Relaxed surfaces of IrS2 (P-3m1)

Miller indices refer to the conventional cell with roughly a = 3.5 Å, c = 5.4 Å. A slab's termination, or an adsorbate's site, needn't be the most stable one. Unless it was free, the lattice is the bulk crystal's, which may come from another functional.

A (0001) slab (3 Ir and 6 S atoms), relaxed in r2SCAN:
9
Lattice="3.5232 0 0 -1.7616 3.0512 0 0 0 26.5881" pbc="T T F"
S 1.762 1.017 7.143
Ir 0 0 8.36
S 0 2.034 9.569
S 1.762 1.017 12.084
Ir 0 0 13.294
S 0 2.034 14.504
S 1.762 1.017 17.019
Ir 0 0 18.228
S 0 2.034 19.445

A (0001) slab (12 Ir and 24 S atoms), relaxed in r2SCAN:
36
Lattice="3.5232 0 0 0 12.2047 0 0 0 26.5881" pbc="T T F"
S 0.234 4.27 6.922
S 3.273 10.374 6.921
S 2.01 1.187 7.119
S 1.496 7.29 7.117
Ir 2.031 3.354 8.204
Ir 1.476 9.457 8.203
Ir 0.252 0.04 8.308
Ir 3.256 6.142 8.306
S 0.256 2.21 9.377
S 3.252 8.313 9.376
S 1.526 5.248 9.584
S 1.981 11.349 9.585
S 1.758 1.016 12.069
S 3.496 4.065 12.071
S 1.756 7.12 12.07
S 0.019 10.167 12.069
Ir 1.722 3.049 13.275
Ir 3.519 6.101 13.274
Ir 1.792 9.152 13.274
Ir 3.519 12.203 13.274
S 3.496 2.034 14.479
S 1.758 5.082 14.479
S 0.019 8.137 14.478
S 1.756 11.185 14.479
S 1.533 0.853 16.963
S 1.988 6.954 16.964
S 0.263 3.888 17.172
S 3.259 9.991 17.171
Ir 0.258 6.06 18.242
Ir 3.263 12.162 18.24
Ir 2.039 2.745 18.345
Ir 1.484 8.847 18.344
S 2.018 4.912 19.432
S 1.504 11.014 19.43
S 0.241 1.827 19.627
S 3.28 7.932 19.627
